Relaxed crystal structures

CuTaS3 (Pnma), relaxed in r2SCAN:
{"group": "Pnma", "cell": {"a": 9.763, "b": 3.459, "c": 12.609}, "sites": [["Cu", "4c", 0.9438, 0.75, 0.2865], ["Ta", "4c", 0.0902, 0.25, 0.1499], ["S", "4c", 0.0797, 0.25, 0.8943], ["S", "4c", 0.2589, 0.75, 0.1077], ["S", "4c", 0.0879, 0.25, 0.3284]]}

CuTaS3 (Pnma), no spin, relaxed in r2SCAN:
{"group": "Pnma", "cell": {"a": 9.555, "b": 3.509, "c": 11.874}, "sites": [["Cu", "4c", 0.2291, 0.75, 0.2861], ["Ta", "4c", 0.1065, 0.25, 0.132], ["S", "4c", 0.0804, 0.25, 0.9015], ["S", "4c", 0.2766, 0.75, 0.0988], ["S", "4c", 0.0839, 0.25, 0.3234]]}

CuTaS3 (Cm), no spin, relaxed in r2SCAN:
{"group": "Cm", "cell": {"a": 13.62, "b": 3.486, "c": 9.64, "beta": 116.8}, "sites": [["Ta", "2a", 0.1287, 0, 0.1863], ["Ta", "2a", 0.3498, 0, 0.8153], ["Cu", "2a", 0.7749, 0, 0.4106], ["Cu", "2a", 0.7004, 0, 0.8629], ["S", "2a", 0.5895, 0, 0.9808], ["S", "2a", 0.5908, 0, 0.3311], ["S", "2a", 0.3146, 0, 0.2916], ["S", "2a", 0.8879, 0, 0.6681], ["S", "2a", 0.8874, 0, 0.0156], ["S", "2a", 0.1635, 0, 0.6936]]}

PdHfS3 (C2/m), relaxed in r2SCAN:
{"group": "C2/m", "cell": {"a": 14.173, "b": 3.407, "c": 9.5, "beta": 111.42}, "sites": [["Pd", "2a", 0, 0, 0], ["Pd", "2c", 0, 0, 0.5], ["Hf", "4i", 0.3769, 0, 0.193], ["S", "4i", 0.0254, 0, 0.2649], ["S", "4i", 0.8301, 0, 0.9722], ["S", "4i", 0.8259, 0, 0.3509]]}

CuTaS3 (P21/m), relaxed in r2SCAN:
{"group": "P2_1/m", "cell": {"a": 9.625, "b": 3.483, "c": 12.72, "beta": 105.71}, "sites": [["Ta", "2e", 0.942, 0.25, 0.1299], ["Ta", "2e", 0.5405, 0.25, 0.35], ["Cu", "2e", 0.872, 0.75, 0.2786], ["Cu", "2e", 0.3426, 0.75, 0.2066], ["S", "2e", 0.1149, 0.75, 0.0958], ["S", "2e", 0.7605, 0.75, 0.0968], ["S", "2e", 0.0304, 0.25, 0.3154], ["S", "2e", 0.7263, 0.75, 0.3918], ["S", "2e", 0.3823, 0.75, 0.3926], ["S", "2e", 0.4738, 0.25, 0.1662]]}

LiTaS3 (Pnma), no spin, relaxed in r2SCAN:
{"group": "Pnma", "cell": {"a": 7.667, "b": 3.474, "c": 15.395}, "sites": [["Li", "4c", 0.8625, 0.75, 0.2536], ["Ta", "4c", 0.1287, 0.25, 0.0983], ["S", "4c", 0.1017, 0.25, 0.9215], ["S", "4c", 0.3415, 0.75, 0.0761], ["S", "4c", 0.1154, 0.25, 0.2457]]}
